Relaxed crystal structures

Nb3MnFe8 (R3m), relaxed in r2SCAN:
{"group": "R3m", "cell": {"a": 4.84, "c": 23.775}, "sites": [["Nb", "3a", 0, 0, 0], ["Nb", "3a", 0, 0, 0.1272], ["Nb", "3a", 0, 0, 0.5062], ["Mn", "3a", 0, 0, 0.628], ["Fe", "3a", 0, 0, 0.3151], ["Fe", "3a", 0, 0, 0.8151], ["Fe", "9b", 0.1669, 0.8331, 0.3982], ["Fe", "9b", 0.1671, 0.8329, 0.899]]}

Fe5IrSi2 (P-4m2), relaxed in r2SCAN:
{"group": "P-4m2", "cell": {"a": 4.045, "c": 5.697}, "sites": [["Fe", "1a", 0, 0, 0], ["Fe", "1b", 0.5, 0.5, 0], ["Fe", "1c", 0.5, 0.5, 0.5], ["Fe", "2g", 0, 0.5, 0.2327], ["Ir", "1d", 0, 0, 0.5], ["Si", "2g", 0, 0.5, 0.7551]]}

Zr2Fe2Co15 (R-3m), relaxed in r2SCAN:
{"group": "R-3m", "cell": {"a": 8.172, "c": 11.972}, "sites": [["Zr", "6c", 0, 0, 0.3471], ["Fe", "6c", 0, 0, 0.0998], ["Co", "9d", 0.5, 0, 0.5], ["Co", "18f", 0.2917, 0, 0], ["Co", "18h", 0.1635, 0.8365, 0.4827]]}

Mn4FeGa (Cm), relaxed in r2SCAN:
{"group": "Cm", "cell": {"a": 9.091, "b": 3.241, "c": 5.772, "beta": 107.94}, "sites": [["Ga", "2a", 0, 0, 0], ["Fe", "2a", 0.3386, 0, 0.1586], ["Mn", "2a", 0.0029, 0, 0.4873], ["Mn", "2a", 0.3335, 0, 0.6523], ["Mn", "2a", 0.6788, 0, 0.3261], ["Mn", "2a", 0.6745, 0, 0.8361]]}
